Relaxed structures: P6222 NbGe2(10-10) on Fd-3m ScNi2(110)

3 cells of NbGe2(10-10) on 3 of ScNi2(110), with [1-21-3] along [1-1-2]; the film is strained by +1.0% and −2.5% in the plane and +0.4% along its normal. The learned potential PET-MAD placed the film on the substrate, for up to three pairs of terminations. DFT then relaxed up to 6 Å on each side of the interface, with the rest of the substrate held and the rest of the film rigid, and the same atoms of each slab alone.

The interface (54 Ge, 27 Nb, 60 Ni and 30 Sc atoms), relaxed in r2SCAN+rVV10:
171
Lattice="4.835 6.8377 0 -9.67 6.8377 0 0 0 38.4" pbc="T T F"
Sc -2.415 3.288 7.416
Sc -4.831 5.26 7.417
Sc 0.004 5.26 7.417
Sc -7.25 10.126 7.416
Sc -2.415 10.126 7.416
Sc -4.831 12.097 7.417
Ni -8.464 7.693 7.617
Ni -6.046 7.69 7.62
Ni -3.629 7.693 7.617
Ni -1.211 7.69 7.62
Ni 1.206 7.693 7.617
Ni 3.624 7.69 7.62
Ni -0.001 2.69 8.418
Ni -7.254 5.856 8.419
Ni -2.419 5.856 8.419
Ni 2.416 5.856 8.419
Ni -4.837 9.528 8.418
Ni -0.001 9.528 8.418
Ni -6.044 4.276 9.725
Ni -3.627 4.272 9.726
Ni -1.209 4.276 9.725
Ni 1.208 4.272 9.726
Ni -6.044 11.114 9.725
Ni -3.627 11.11 9.726
Sc 0.005 0.018 9.818
Sc -4.83 6.856 9.818
Sc 0.005 6.856 9.818
Sc -7.248 8.53 9.817
Sc -2.413 8.53 9.817
Sc 2.423 8.53 9.817
Ni 0.001 2.577 10.929
Ni -7.252 5.971 10.927
Ni -2.417 5.971 10.927
Ni 2.418 5.971 10.927
Ni -4.834 9.415 10.929
Ni 0.001 9.415 10.929
Ni -1.209 0.855 12.138
Sc -2.417 3.419 12.138
Sc 2.418 3.419 12.138
Sc -4.835 5.128 12.138
Sc 0 5.128 12.138
Ni -8.461 7.692 12.138
Ni -6.044 7.692 12.138
Ni -3.626 7.692 12.138
Ni -1.209 7.692 12.138
Ni 1.209 7.692 12.138
Sc -2.418 10.257 12.138
Sc -4.835 11.966 12.138
Ni 0.003 2.555 13.343
Ni -7.254 5.984 13.343
Ni -2.414 5.984 13.334
Ni -0.008 9.4 13.336
Ni 2.419 5.979 13.355
Ni -4.833 9.407 13.367
Sc -0.006 0.004 14.501
Ni -6.052 4.285 14.524
Ni -3.627 4.269 14.51
Ni -1.201 4.258 14.517
Ni 1.204 4.267 14.54
Sc -0.023 6.805 14.547
Sc -7.256 8.485 14.475
Sc 2.381 8.521 14.544
Sc -2.398 8.582 14.545
Sc -4.797 6.861 14.56
Ni -6.038 11.115 14.553
Ni -3.621 11.127 14.563
Ni -2.38 5.936 15.75
Ni -0.019 2.581 15.765
Ni -7.24 5.976 15.774
Ni 2.391 5.986 15.79
Ni -4.796 9.422 15.806
Ni -0.038 9.431 15.751
Sc -7.239 10.119 16.797
Ni -1.254 0.903 16.942
Sc -2.379 3.487 16.867
Sc -4.892 5.048 16.87
Ni -3.589 7.601 16.888
Ni -8.482 7.69 16.871
Ni -5.99 7.705 16.939
Ni -1.211 7.687 16.914
Ni 1.17 7.759 16.89
Sc -4.89 12.126 16.95
Sc 0.067 5.158 17.046
Sc -2.509 10.203 17.055
Ni 0.067 2.517 18.228
Ni -2.334 5.872 18.213
Ni 2.2 5.956 18.244
Ni -7.227 6.109 18.21
Ni -0.079 9.476 18.214
Ni -4.593 9.352 18.307
Nb -4.731 6.757 19.09
Ge 0.017 7.064 19.116
Ge -2.45 8.261 19.146
Ge -7.562 8.485 19.096
Nb 2.308 8.544 19.074
Nb -6.186 10.957 19.323
Ge -1.056 3.95 19.544
Ge -6.208 4.477 19.485
Ge -3.624 4.231 19.612
Ge -4.314 12.829 19.608
Ge 2.903 6.472 20.488
Ge -5.283 8.764 20.571
Nb -1.881 6.132 20.935
Nb 1.111 4.505 20.996
Nb -0.532 9.101 20.951
Nb -0.224 1.544 21.062
Nb -7.007 6.754 21.104
Nb -3.477 10.649 21.07
Ge -4.394 6.386 21.817
Ge 1.998 8.802 21.807
Ge -6.038 11.006 21.956
Ge -1.069 3.804 22.442
Ge 0.286 6.838 22.371
Ge -2.663 8.328 22.431
Ge -7.771 9.122 22.448
Ge -6.133 4.522 22.456
Ge -4.279 12.876 22.539
Nb 2.825 6.474 23.247
Nb -3.603 4.169 23.281
Nb -5.226 8.707 23.27
Ge -0.242 1.556 23.88
Ge 1.077 4.532 23.881
Ge -1.845 6.099 23.883
Ge -6.969 6.79 23.915
Ge -0.523 9.072 23.889
Ge -3.454 10.632 23.896
Ge -4.413 6.446 24.608
Ge 2.033 8.726 24.608
Ge -6.025 11.005 24.608
Nb -1.045 3.792 25.361
Nb -6.173 4.543 25.359
Nb 0.274 6.823 25.359
Nb -2.657 8.351 25.361
Nb -7.785 9.102 25.359
Nb -4.269 12.909 25.361
Ge -3.608 4.171 26.148
Ge 2.839 6.45 26.148
Ge -5.22 8.729 26.148
Ge -0.24 1.481 26.822
Ge 1.089 4.573 26.814
Ge -1.852 6.04 26.822
Ge -6.969 6.852 26.814
Ge -0.523 9.131 26.814
Ge -3.464 10.598 26.822
Nb -4.413 6.449 27.463
Nb 2.033 8.728 27.463
Nb -6.025 11.007 27.463
Ge -1.079 3.808 28.236
Ge -6.13 4.524 28.244
Ge 0.317 6.803 28.244
Ge -2.69 8.367 28.236
Ge -7.741 9.083 28.244
Ge -4.302 12.925 28.236
Ge -3.605 4.162 29.087
Ge 2.842 6.441 29.087
Ge -5.216 8.721 29.087
Nb -0.269 1.549 29.619
Nb 1.112 4.502 29.619
Nb -1.88 6.107 29.619
Nb -6.947 6.781 29.619
Nb -0.5 9.06 29.619
Nb -3.492 10.666 29.619
Ge -4.412 6.438 30.383
Ge 2.035 8.718 30.383
Ge -6.024 10.997 30.383
Ge -1.223 3.941 31.038
Ge -5.986 4.39 31.043
Ge 0.461 6.67 31.043
Ge -2.835 8.499 31.038
Ge -7.598 8.949 31.043
Ge -4.446 13.058 31.038

The strained slab of P6222 NbGe2(10-10) alone (54 Ge and 27 Nb atoms), relaxed in r2SCAN+rVV10:
81
Lattice="4.835 6.8377 0 -9.67 6.8377 0 0 0 25.6" pbc="T T F"
Nb -4.414 6.434 6.889
Nb 2.033 8.713 6.889
Nb -6.026 10.992 6.889
Ge -0.888 3.598 7.122
Ge -6.325 4.708 7.124
Ge 0.122 6.987 7.124
Ge -2.5 8.157 7.122
Ge -7.936 9.266 7.124
Ge -4.112 12.715 7.122
Ge -3.607 4.155 7.945
Ge 2.84 6.434 7.945
Ge -5.219 8.713 7.945
Nb -0.238 1.456 8.723
Nb 1.082 4.574 8.722
Nb -1.85 6.014 8.723
Nb -6.977 6.853 8.722
Nb -0.53 9.132 8.722
Nb -3.462 10.572 8.723
Ge -4.414 6.434 9.534
Ge 2.033 8.713 9.534
Ge -6.025 10.992 9.534
Ge -1.052 3.733 10.108
Ge -6.163 4.576 10.108
Ge 0.283 6.855 10.108
Ge -2.664 8.292 10.108
Ge -7.775 9.134 10.108
Ge -4.276 12.85 10.108
Nb -3.608 4.155 10.88
Nb 2.838 6.434 10.88
Nb -5.22 8.713 10.88
Ge -0.234 1.514 11.564
Ge 1.075 4.516 11.563
Ge -1.846 6.073 11.564
Ge -6.983 6.795 11.563
Ge -0.536 9.075 11.563
Ge -3.457 10.631 11.564
Ge -4.414 6.434 12.275
Ge 2.033 8.713 12.275
Ge -6.025 10.992 12.275
Nb -1.045 3.78 13.028
Nb -6.173 4.531 13.026
Nb 0.274 6.81 13.026
Nb -2.657 8.338 13.028
Nb -7.785 9.089 13.026
Nb -4.269 12.896 13.028
Ge -3.608 4.158 13.816
Ge 2.838 6.438 13.816
Ge -5.22 8.717 13.816
Ge -0.24 1.469 14.489
Ge 1.089 4.56 14.481
Ge -1.852 6.027 14.489
Ge -6.97 6.84 14.481
Ge -0.523 9.119 14.481
Ge -3.464 10.586 14.489
Nb -4.414 6.436 15.13
Nb 2.033 8.716 15.13
Nb -6.025 10.995 15.13
Ge -1.079 3.796 15.903
Ge -6.13 4.512 15.911
Ge 0.317 6.791 15.911
Ge -2.691 8.354 15.903
Ge -7.741 9.07 15.911
Ge -4.302 12.913 15.903
Ge -3.605 4.15 16.755
Ge 2.842 6.429 16.755
Ge -5.217 8.708 16.755
Nb -0.269 1.536 17.287
Nb 1.112 4.489 17.287
Nb -1.881 6.095 17.287
Nb -6.947 6.768 17.287
Nb -0.5 9.048 17.287
Nb -3.492 10.653 17.287
Ge -4.412 6.426 18.05
Ge 2.034 8.705 18.05
Ge -6.024 10.984 18.05
Ge -1.223 3.928 18.705
Ge -5.986 4.378 18.71
Ge 0.461 6.657 18.71
Ge -2.835 8.487 18.705
Ge -7.598 8.936 18.71
Ge -4.447 13.045 18.705

The interface (54 Ge, 27 Nb, 60 Ni and 30 Sc atoms), relaxed in r2SCAN+rVV10:
171
Lattice="4.835 6.8377 0 -9.67 6.8377 0 0 0 38.4" pbc="T T F"
Ni 0.003 2.414 7.227
Ni -7.249 6.137 7.229
Ni -2.414 6.137 7.229
Ni 2.421 6.137 7.229
Ni -4.832 9.252 7.227
Ni 0.003 9.252 7.227
Sc -2.415 1.799 8.137
Sc -4.833 6.745 8.133
Sc 0.002 6.745 8.133
Sc -7.25 8.637 8.137
Sc -2.415 8.637 8.137
Sc -4.833 13.583 8.133
Ni -6.044 4.275 8.348
Ni -3.627 4.273 8.349
Ni -1.209 4.275 8.348
Ni 1.208 4.273 8.349
Ni -6.044 11.112 8.348
Ni -3.627 11.111 8.349
Ni 0 2.55 9.504
Ni -7.253 5.996 9.506
Ni -2.418 5.996 9.506
Ni 2.417 5.996 9.506
Ni -4.835 9.388 9.504
Ni 0 9.388 9.504
Sc -2.417 3.414 10.661
Sc -4.835 5.133 10.66
Sc 0 5.133 10.66
Ni -8.46 7.694 10.675
Ni -6.043 7.691 10.675
Ni -3.625 7.694 10.675
Ni -1.209 7.691 10.675
Ni 1.21 7.694 10.675
Ni 3.627 7.691 10.675
Sc -7.252 10.252 10.661
Sc -2.417 10.252 10.661
Sc -4.835 11.971 10.66
Ni 0 2.559 11.889
Ni -7.252 5.989 11.89
Ni -2.417 5.989 11.89
Ni 2.418 5.989 11.89
Ni -4.835 9.396 11.889
Ni 0 9.396 11.889
Ni -6.043 4.273 13.067
Ni -3.626 4.268 13.078
Ni -1.212 4.268 13.091
Ni 1.209 4.273 13.091
Sc -9.664 6.836 13.092
Sc -4.836 6.846 13.084
Sc -0.003 6.827 13.092
Sc -2.415 8.538 13.084
Sc 2.411 8.547 13.091
Sc -7.249 8.556 13.091
Ni -6.039 11.116 13.091
Ni -3.626 11.115 13.078
Ni 0 2.57 14.305
Ni -7.239 5.983 14.271
Ni -2.432 5.972 14.29
Ni 2.418 5.976 14.305
Ni -4.82 9.41 14.289
Ni -0.013 9.4 14.27
Ni -1.208 0.853 15.495
Sc -2.404 3.434 15.51
Sc 2.408 3.461 15.505
Sc -4.831 5.076 15.461
Sc 0.011 5.086 15.508
Ni -8.446 7.688 15.459
Ni -6.032 7.704 15.471
Ni -3.625 7.691 15.513
Ni -1.218 7.678 15.472
Ni 1.195 7.694 15.459
Sc -2.42 10.306 15.462
Sc -4.846 11.948 15.512
Ni 0.054 2.478 16.744
Ni -7.225 6.023 16.66
Ni -2.381 5.974 16.696
Ni 2.365 6.067 16.744
Ni -4.868 9.408 16.695
Ni -0.027 9.357 16.66
Sc -4.763 6.724 17.845
Sc -9.591 6.854 17.837
Sc 2.34 8.527 17.835
Sc -2.485 8.659 17.847
Ni -3.633 4.239 17.868
Ni 1.209 4.272 17.936
Sc -0.086 6.776 17.875
Sc -7.167 8.604 17.867
Ni -3.619 11.143 17.877
Ni -1.208 11.109 17.933
Ni -1.192 4.085 17.998
Ni -6.059 11.294 17.995
Ge -7.169 5.969 19.013
Ge -0.076 9.415 19.014
Ge -2.342 5.8 19.084
Ge -4.912 9.574 19.082
Ge 0.345 2.544 19.259
Ge 2.079 5.997 19.258
Ge -2.039 3.132 20.122
Ge -5.204 12.24 20.119
Ge -3.623 7.689 20.229
Nb -0.184 5.02 20.769
Nb -7.062 10.354 20.77
Nb -5.359 5.775 20.897
Nb -8.368 7.324 20.888
Nb 1.121 8.051 20.887
Nb -1.885 9.598 20.899
Ge 3.63 7.686 21.616
Ge -2.784 5.393 21.688
Ge -4.461 9.98 21.687
Ge 0.527 2.748 22.24
Ge -4.562 3.528 22.203
Ge 1.897 5.788 22.239
Ge -1.053 7.286 22.162
Ge -6.193 8.086 22.162
Ge -2.682 11.846 22.201
Nb -3.623 7.687 22.948
Nb -2.024 3.127 22.97
Nb -5.221 12.247 22.969
Ge -0.26 5.054 23.653
Ge -5.383 5.771 23.658
Ge -8.312 7.331 23.666
Ge 1.067 8.042 23.665
Ge -1.862 9.601 23.66
Ge -6.985 10.319 23.652
Ge -2.82 5.413 24.406
Ge 3.63 7.687 24.374
Ge -4.425 9.962 24.406
Nb 0.553 2.752 25.126
Nb -4.575 3.504 25.123
Nb 1.872 5.783 25.123
Nb -1.059 7.311 25.126
Nb -6.186 8.062 25.123
Nb -2.67 11.869 25.126
Ge -2.01 3.131 25.876
Ge -3.622 7.69 25.876
Ge -5.233 12.248 25.876
Ge -0.237 5.007 26.593
Ge -5.39 5.807 26.585
Ge -8.295 7.287 26.593
Ge 1.056 8.086 26.585
Ge -1.849 9.566 26.593
Ge -7.002 10.365 26.585
Nb -1.204 0.85 27.253
Nb -2.816 5.409 27.253
Nb -4.427 9.967 27.253
Ge 0.524 2.745 28.041
Ge -4.54 3.508 28.043
Ge 1.907 5.788 28.043
Ge -1.087 7.303 28.041
Ge -6.151 8.067 28.043
Ge -2.699 11.861 28.041
Ge -2.007 3.128 28.606
Ge -3.619 7.686 28.606
Ge -5.23 12.245 28.606
Nb -0.262 5.029 29.398
Nb -5.366 5.786 29.396
Nb -8.32 7.309 29.398
Nb 1.081 8.065 29.396
Nb -1.874 9.588 29.398
Nb -6.977 10.345 29.396
Ge -2.815 5.404 30.29
Ge 3.631 7.683 30.29
Ge -4.427 9.963 30.29
Ge 0.598 2.964 31.015
Ge -4.601 3.303 31.015
Ge 1.846 5.582 31.015
Ge -1.014 7.522 31.015
Ge -6.212 7.861 31.015
Ge -2.626 12.081 31.015
Nb -2.005 3.127 31.263
Nb -3.617 7.686 31.263
Nb -5.228 12.244 31.263

The strained slab of P6222 NbGe2(10-10) alone (54 Ge and 27 Nb atoms), relaxed in r2SCAN+rVV10:
81
Lattice="4.835 6.8377 0 -9.67 6.8377 0 0 0 25.6" pbc="T T F"
Ge 0.506 2.554 6.897
Ge -4.53 3.696 6.897
Ge 1.917 5.975 6.897
Ge -1.106 7.112 6.897
Ge -6.142 8.254 6.897
Ge -2.718 11.671 6.897
Ge -2.012 3.124 7.516
Ge -3.623 7.683 7.516
Ge -5.235 12.241 7.516
Nb -0.245 4.96 8.277
Nb -5.392 5.848 8.276
Nb -8.303 7.239 8.277
Nb 1.055 8.127 8.276
Nb -1.857 9.519 8.277
Nb -7.004 10.406 8.276
Ge -2.818 5.404 8.925
Ge 3.629 7.683 8.925
Ge -4.43 9.962 8.925
Ge 0.526 2.705 9.652
Ge -4.552 3.543 9.652
Ge 1.895 5.822 9.652
Ge -1.086 7.264 9.652
Ge -6.164 8.101 9.652
Ge -2.697 11.822 9.652
Nb -2.013 3.125 10.453
Nb -3.625 7.683 10.453
Nb -5.237 12.242 10.453
Ge -0.265 5.041 11.091
Ge -5.374 5.766 11.089
Ge -8.323 7.32 11.091
Ge 1.073 8.046 11.089
Ge -1.876 9.6 11.091
Ge -6.985 10.325 11.089
Ge -2.819 5.405 11.794
Ge 3.628 7.684 11.794
Ge -4.43 9.963 11.794
Nb 0.551 2.749 12.564
Nb -4.577 3.5 12.562
Nb 1.87 5.779 12.562
Nb -1.061 7.307 12.564
Nb -6.188 8.059 12.562
Nb -2.672 11.866 12.564
Ge -2.012 3.128 13.315
Ge -3.624 7.686 13.315
Ge -5.235 12.245 13.315
Ge -0.239 5.004 14.031
Ge -5.392 5.803 14.024
Ge -8.297 7.283 14.031
Ge 1.054 8.082 14.024
Ge -1.851 9.562 14.031
Ge -7.004 10.362 14.024
Nb -2.818 5.405 14.692
Nb 3.629 7.685 14.692
Nb -4.429 9.964 14.692
Ge 0.522 2.741 15.48
Ge -4.542 3.505 15.481
Ge 1.905 5.784 15.481
Ge -1.089 7.3 15.48
Ge -6.153 8.063 15.481
Ge -2.701 11.858 15.48
Ge -2.009 3.124 16.044
Ge -3.621 7.683 16.044
Ge -5.232 12.242 16.044
Nb -0.264 5.026 16.837
Nb -5.368 5.783 16.834
Nb -8.322 7.305 16.837
Nb 1.079 8.062 16.834
Nb -1.876 9.585 16.837
Nb -6.979 10.341 16.834
Ge -2.817 5.401 17.728
Ge 3.629 7.68 17.728
Ge -4.429 9.959 17.728
Ge 0.596 2.96 18.453
Ge -4.603 3.299 18.453
Ge 1.844 5.578 18.453
Ge -1.016 7.519 18.453
Ge -6.214 7.858 18.453
Ge -2.628 12.077 18.453
Nb -2.007 3.124 18.702
Nb -3.619 7.683 18.702
Nb -5.23 12.241 18.702

The interface (54 Ge, 27 Nb, 60 Ni and 30 Sc atoms), relaxed in r2SCAN+rVV10:
171
Lattice="4.835 6.8377 0 -9.67 6.8377 0 0 0 38.4" pbc="T T F"
Sc -2.415 3.288 7.433
Sc -4.831 5.26 7.434
Sc 0.004 5.26 7.434
Sc -7.25 10.126 7.433
Sc -2.415 10.126 7.433
Sc -4.831 12.097 7.434
Ni -8.464 7.693 7.634
Ni -6.046 7.69 7.637
Ni -3.629 7.693 7.634
Ni -1.211 7.69 7.637
Ni 1.206 7.693 7.634
Ni 3.624 7.69 7.637
Ni -0.001 2.69 8.435
Ni -7.254 5.856 8.436
Ni -2.419 5.856 8.436
Ni 2.416 5.856 8.436
Ni -4.837 9.528 8.435
Ni -0.001 9.528 8.435
Ni -6.044 4.276 9.742
Ni -3.627 4.272 9.743
Ni -1.209 4.276 9.742
Ni 1.208 4.272 9.743
Ni -6.044 11.114 9.742
Ni -3.627 11.11 9.743
Sc 0.005 0.018 9.835
Sc -4.83 6.856 9.835
Sc 0.005 6.856 9.835
Sc -7.248 8.53 9.834
Sc -2.413 8.53 9.834
Sc 2.423 8.53 9.834
Ni 0.001 2.577 10.946
Ni -7.252 5.971 10.944
Ni -2.417 5.971 10.944
Ni 2.418 5.971 10.944
Ni -4.834 9.415 10.946
Ni 0.001 9.415 10.946
Ni -1.209 0.855 12.155
Sc -2.417 3.419 12.155
Sc 2.418 3.419 12.155
Sc -4.835 5.128 12.155
Sc 0 5.128 12.155
Ni -8.461 7.692 12.155
Ni -6.044 7.692 12.155
Ni -3.626 7.692 12.155
Ni -1.209 7.692 12.155
Ni 1.209 7.692 12.155
Sc -2.418 10.257 12.155
Sc -4.835 11.966 12.155
Ni 2.408 5.936 13.334
Ni 0.034 9.402 13.336
Ni -0.037 2.556 13.379
Ni -7.251 5.937 13.4
Ni -2.411 6.007 13.391
Ni -4.801 9.38 13.399
Sc -7.25 8.448 14.411
Ni 1.19 4.218 14.54
Sc 2.417 8.536 14.541
Ni -1.173 11.064 14.543
Sc -4.881 13.538 14.48
Ni -3.589 4.291 14.551
Ni -1.213 4.313 14.597
Sc 0.025 6.816 14.595
Sc -4.812 6.883 14.551
Sc -2.395 8.551 14.576
Ni -6.033 11.037 14.571
Ni -3.611 11.053 14.645
Ni 2.384 5.872 15.717
Ni 0.093 9.39 15.726
Ni -0.116 2.596 15.796
Ni -2.367 6.025 15.838
Ni -7.136 5.83 15.874
Ni -4.83 9.364 15.888
Ni -8.528 7.625 16.398
Sc -4.612 5.229 16.83
Ni 3.646 7.567 16.783
Sc -7.323 10.006 16.767
Ni 1.249 7.595 16.943
Ni -1.176 7.735 16.906
Sc -2.262 10.176 17.023
Sc -0.082 5.167 17.131
Ni -6.05 7.593 17.061
Ni -3.555 7.742 17.142
Sc -4.88 12.001 17.149
Sc -2.325 3.139 17.19
Ni 2.237 5.442 18.073
Ni 0.189 9.65 18.097
Ni -8.001 7.566 18.51
Ge -6.701 5.695 18.619
Ge -5.175 9.162 18.612
Ni -0.272 2.159 18.705
Ni -2.135 6.214 18.75
Ge 2.89 7.326 18.992
Ge -0.093 7.626 18.962
Ni -3.594 10.885 19.114
Ge 1.401 3.665 19.224
Ge -3.711 4.541 19.258
Ge -2.732 8.556 19.484
Ge -1.166 4.127 19.731
Ge -4.382 13.115 19.898
Nb -4.594 6.761 20.47
Nb -1.043 10.499 20.544
Nb -2.947 2.258 20.597
Nb 0.646 5.898 20.647
Nb -7.36 8.295 20.625
Nb -6.133 11.288 20.564
Ge -0.336 1.832 21.319
Ge -2.004 6.379 21.302
Ge -3.546 10.881 21.436
Ge -6.65 5.943 21.916
Ge -0.237 8.226 21.931
Ge -5.251 9.043 21.942
Ge -3.737 4.512 22.02
Ge 2.76 6.772 21.969
Ge 1.423 3.649 22.06
Nb -1.161 4.091 22.686
Nb -2.747 8.629 22.721
Nb -4.361 13.215 22.697
Ge -2.902 2.153 23.391
Ge 0.589 6.01 23.412
Ge -4.532 6.727 23.375
Ge -7.44 8.268 23.413
Ge -1.014 10.549 23.408
Ge -6.11 11.29 23.403
Ge -0.343 1.806 24.116
Ge -1.96 6.358 24.116
Ge -3.567 10.924 24.128
Nb 1.415 3.707 24.867
Nb -3.713 4.458 24.864
Nb -6.643 5.986 24.867
Nb 2.734 6.738 24.864
Nb -0.197 8.266 24.867
Nb -5.324 9.017 24.864
Ge -1.148 4.086 25.617
Ge -2.76 8.645 25.617
Ge -4.372 13.203 25.617
Ge -2.917 2.203 26.326
Ge 0.625 5.962 26.334
Ge -4.528 6.762 26.326
Ge -7.434 8.242 26.334
Ge -0.987 10.521 26.334
Ge -6.14 11.32 26.326
Nb -0.342 1.805 26.994
Nb -1.954 6.364 26.994
Nb -3.565 10.922 26.994
Ge 1.386 3.699 27.782
Ge -3.678 4.463 27.784
Ge -6.672 5.979 27.782
Ge 2.769 6.743 27.784
Ge -0.225 8.258 27.782
Ge -5.289 9.022 27.784
Ge -1.145 4.083 28.347
Ge -2.757 8.641 28.347
Ge -4.368 13.2 28.347
Nb -2.892 2.183 29.137
Nb 0.6 5.984 29.139
Nb -4.504 6.741 29.137
Nb -7.458 8.264 29.139
Nb -1.012 10.543 29.139
Nb -6.115 11.3 29.137
Ge -0.342 1.801 30.031
Ge -1.953 6.359 30.031
Ge -3.565 10.918 30.031
Ge 1.46 3.919 30.756
Ge -3.739 4.258 30.756
Ge -6.599 6.198 30.756
Ge 2.708 6.537 30.756
Ge -0.152 8.477 30.756
Ge -5.35 8.816 30.756
Nb -1.143 4.082 31.004
Nb -2.755 8.641 31.004
Nb -4.366 13.199 31.004
